Relaxed surfaces of PbCZr3 (Pnma)

Miller indices refer to the conventional cell with roughly a = 6.7 Å, b = 9.1 Å, c = 6.4 Å. A slab's termination, or an adsorbate's site, needn't be the most stable one. Unless it was free, the lattice is the bulk crystal's, which may come from another functional.

A (010) slab (8 C, 8 Pb and 24 Zr atoms), relaxed in r2SCAN with the first 20 atoms held:
40
Lattice="6.3951 0 0 0 6.4818 0 0 0 31.4635" pbc="T T F"
Zr 5.062 1.361 12.155
Zr 1.864 1.88 12.155
C 3.198 0 12.326
C 0 3.241 12.326
Zr 4.531 4.602 12.496
Zr 1.333 5.121 12.496
Zr 3.097 0.266 14.653
Zr 6.295 2.975 14.653
Pb 2.969 3.325 14.653
Pb 6.166 6.398 14.653
Zr 4.531 4.602 16.81
Zr 1.333 5.121 16.81
C 3.198 0 16.981
C 0 3.241 16.981
Zr 5.062 1.361 17.151
Zr 1.864 1.88 17.151
Pb 0.229 0.084 19.308
Pb 3.427 3.157 19.308
Zr 0.1 3.507 19.308
Zr 3.298 6.216 19.308
C 3.396 0.016 7.534
C 0.198 3.225 7.534
Zr 4.91 4.777 7.7
Zr 1.712 4.945 7.7
Zr 5.058 1.553 7.842
Zr 1.861 1.688 7.842
Pb 0.214 0.035 9.932
Pb 3.412 3.206 9.932
Zr 0.154 3.411 10.023
Zr 3.352 6.311 10.023
Zr 5.065 1.45 21.473
Zr 1.867 1.791 21.473
C 3.3 0.007 21.635
C 0.102 3.234 21.635
Zr 4.698 4.667 21.675
Zr 1.501 5.056 21.675
Zr 3.227 0.106 23.804
Zr 0.029 3.135 23.804
Pb 0.027 0.009 23.997
Pb 3.225 3.232 23.997

A (101) slab (12 C, 12 Pb and 36 Zr atoms), relaxed in r2SCAN with the first 20 atoms held:
60
Lattice="9.1056 0 0 0 9.3104 0 0 0 26.9741" pbc="T T F"
Pb 4.329 6.983 12.052
Pb 8.763 6.983 12.17
Zr 2.525 0.17 12.281
Zr 2.525 4.485 12.281
Zr 6.335 4.826 12.268
Zr 6.335 9.14 12.268
Pb 0.098 2.328 12.378
Pb 4.531 2.328 12.496
Zr 8.951 4.826 14.179
Zr 8.951 9.14 14.179
Zr 2.242 6.983 14.292
Zr 6.936 2.328 14.435
C 2.123 0 14.55
C 6.676 0 14.55
C 2.123 4.655 14.55
C 6.676 4.655 14.55
Zr 6.416 6.983 14.666
Zr 2.004 2.328 14.808
Zr 4.401 0.17 14.922
Zr 4.401 4.485 14.922
Pb 4.305 6.983 7.555
Pb 8.945 6.983 7.6
Pb 4.57 2.328 7.691
Zr 1.959 4.767 7.845
Zr 1.959 9.198 7.845
Zr 6.98 0.209 7.858
Pb 0.016 2.328 7.867
Zr 6.98 4.446 7.858
Zr 4.44 4.812 9.713
Zr 4.44 9.153 9.713
Zr 6.805 6.983 9.814
C 6.73 0.014 9.989
Zr 2.417 2.328 9.957
C 6.73 4.642 9.989
C 2.161 4.661 9.999
C 2.161 9.304 9.999
Zr 1.97 6.983 10.135
Zr 6.603 2.328 10.229
Zr 9 0.144 10.347
Zr 9 4.511 10.347
Pb 8.879 6.983 16.674
Zr 6.97 0.068 16.818
Zr 6.97 4.587 16.818
Zr 1.765 4.745 16.812
Pb 4.21 6.983 16.806
Zr 1.765 9.22 16.812
Pb 4.484 2.328 16.953
Pb 8.936 2.328 17.005
Zr 4.356 4.7 18.735
Zr 4.356 9.265 18.735
Zr 6.756 6.983 18.903
Zr 2.06 2.328 19.039
Zr 1.895 6.983 19.04
Zr 6.706 2.328 19.194
C 2.129 4.667 19.225
C 6.592 4.687 19.221
C 2.129 9.298 19.225
C 6.592 9.279 19.221
Zr 8.907 0.092 19.351
Zr 8.907 4.563 19.351

A (100) slab (8 C, 8 Pb and 24 Zr atoms), relaxed in r2SCAN:
40
Lattice="6.3951 0 0 0 9.3104 0 0 0 27.4442" pbc="T T F"
Zr 4.731 4.695 7.697
Zr 4.731 9.271 7.697
Zr 0.19 2.328 8.692
Pb 3.391 2.328 8.848
C 6.381 4.668 8.896
Pb 3.266 6.983 8.896
C 6.381 9.297 8.896
Zr 0.218 6.983 9.053
Zr 1.805 0.156 10.251
Zr 1.805 4.499 10.251
Zr 4.956 0.033 10.764
Zr 4.956 4.623 10.764
Pb 0.039 2.328 11.962
Zr 2.984 6.983 12.031
C 3.129 0.007 12.103
C 3.129 4.648 12.103
Pb 6.191 6.983 12.157
Zr 3.143 2.328 12.3
Zr 1.267 4.725 13.475
Zr 1.267 9.24 13.475
Zr 4.464 4.725 13.969
Zr 4.464 9.24 13.969
Zr 6.341 2.328 15.144
C 6.326 0.007 15.341
C 6.326 4.648 15.341
Pb 2.994 6.983 15.287
Zr 6.181 6.983 15.414
Pb 3.236 2.328 15.482
Zr 1.758 0.033 16.681
Zr 1.758 4.623 16.681
Zr 5.003 0.156 17.193
Zr 5.003 4.499 17.193
Zr 3.415 6.983 18.392
C 3.183 4.668 18.548
Pb 0.069 6.983 18.548
C 3.183 9.297 18.548
Pb 0.193 2.328 18.596
Zr 3.387 2.328 18.753
Zr 1.533 4.695 19.747
Zr 1.533 9.271 19.747

A (100) slab (8 C, 8 Pb and 24 Zr atoms), relaxed in r2SCAN:
40
Lattice="6.4818 0 0 0 9.3104 0 0 0 27.2592" pbc="T T F"
Zr 4.801 4.77 7.66
Zr 4.801 9.196 7.66
Zr 0.141 2.328 8.611
Pb 3.431 2.328 8.672
C 6.473 4.666 8.841
C 6.473 9.3 8.841
Pb 3.312 6.983 8.949
Zr 0.264 6.983 8.992
Zr 1.839 0.196 10.155
Zr 1.839 4.46 10.155
Zr 5.015 4.726 10.697
Zr 5.015 9.24 10.697
Pb 0.001 2.328 11.789
C 3.152 4.668 12.022
C 3.152 9.298 12.022
Zr 3.29 2.328 12.073
Zr 2.935 6.983 12.086
Pb 6.319 6.983 12.135
Zr 1.283 0.125 13.387
Zr 1.283 4.53 13.387
Zr 4.524 4.78 13.872
Zr 4.524 9.185 13.872
Pb 3.078 2.328 15.124
C 6.393 0.013 15.238
Zr 6.176 2.328 15.173
C 6.393 4.643 15.238
Zr 0.049 6.983 15.186
Pb 3.242 6.983 15.47
Zr 1.774 0.071 16.562
Zr 1.774 4.585 16.562
Zr 5.08 4.851 17.104
Zr 5.08 9.115 17.104
Pb 0.072 2.328 18.31
Zr 3.505 2.328 18.267
C 3.233 0.011 18.418
C 3.233 4.644 18.418
Pb 0.19 6.983 18.587
Zr 3.382 6.983 18.648
Zr 1.56 0.114 19.599
Zr 1.56 4.541 19.599

A (010) slab (16 C, 16 Pb and 48 Zr atoms), relaxed in r2SCAN:
80
Lattice="6.4818 0 0 0 12.7903 0 0 0 33.6208" pbc="T T F"
Pb 6.409 0.084 7.553
Pb 3.175 9.56 7.592
Zr 6.368 9.831 7.72
Zr 3.267 12.613 7.693
Zr 1.973 4.543 9.52
Zr 1.38 7.752 9.643
Zr 1.464 1.523 9.722
Zr 4.73 1.934 9.707
C 3.263 0.112 9.801
C 0.052 3.331 9.84
C 3.23 6.374 9.844
C 6.462 9.593 9.827
Zr 5.147 5.099 9.865
Zr 4.61 8.169 9.912
Zr 1.746 11.118 9.943
Zr 4.979 11.384 10.066
Pb 3.373 3.357 12.042
Pb 6.462 0.179 12.106
Pb 6.373 6.555 12.123
Pb 3.313 9.709 12.139
Zr 3.101 0.152 12.157
Zr 0.275 3.302 12.154
Zr 2.96 6.41 12.161
Zr 0.191 9.59 12.17
Zr 4.592 1.829 14.348
Zr 5.128 5.006 14.33
Zr 4.598 8.192 14.332
Zr 5.121 11.405 14.291
C 0.014 3.144 14.466
C 3.236 6.328 14.474
C 6.472 9.536 14.506
C 3.238 12.736 14.496
Zr 1.37 1.277 14.635
Zr 1.904 4.455 14.631
Zr 1.343 7.662 14.636
Zr 1.884 10.866 14.59
Pb 3.133 2.915 16.83
Zr 6.213 3.061 16.8
Pb 0.079 6.125 16.825
Zr 3.491 6.217 16.807
Pb 3.133 9.31 16.791
Zr 6.213 9.456 16.821
Pb 0.079 12.52 16.796
Zr 3.491 12.613 16.814
Zr 1.343 1.267 18.984
Zr 1.884 4.471 19.031
Zr 1.37 7.672 18.986
Zr 1.904 10.85 18.989
C 6.472 3.141 19.115
C 3.238 6.341 19.125
C 3.236 12.724 19.147
C 0.014 9.54 19.155
Zr 4.598 1.797 19.288
Zr 5.121 5.01 19.33
Zr 4.592 8.224 19.273
Zr 5.128 11.401 19.291
Zr 2.96 0.015 21.46
Pb 6.373 0.16 21.498
Zr 0.191 3.195 21.451
Pb 3.313 3.314 21.482
Zr 3.101 6.547 21.464
Pb 6.462 6.574 21.515
Zr 0.275 9.697 21.467
Pb 3.373 9.752 21.578
Zr 4.979 4.989 23.555
Zr 4.61 1.774 23.708
Zr 1.746 4.723 23.678
C 6.462 3.198 23.794
C 3.263 6.507 23.82
C 0.052 9.726 23.781
Zr 5.147 11.494 23.755
C 3.23 12.769 23.776
Zr 1.464 7.918 23.899
Zr 4.73 8.329 23.914
Zr 1.38 1.357 23.977
Zr 1.973 10.938 24.101
Zr 6.368 3.436 25.901
Zr 3.267 6.218 25.928
Pb 3.175 3.165 26.028
Pb 6.409 6.479 26.068
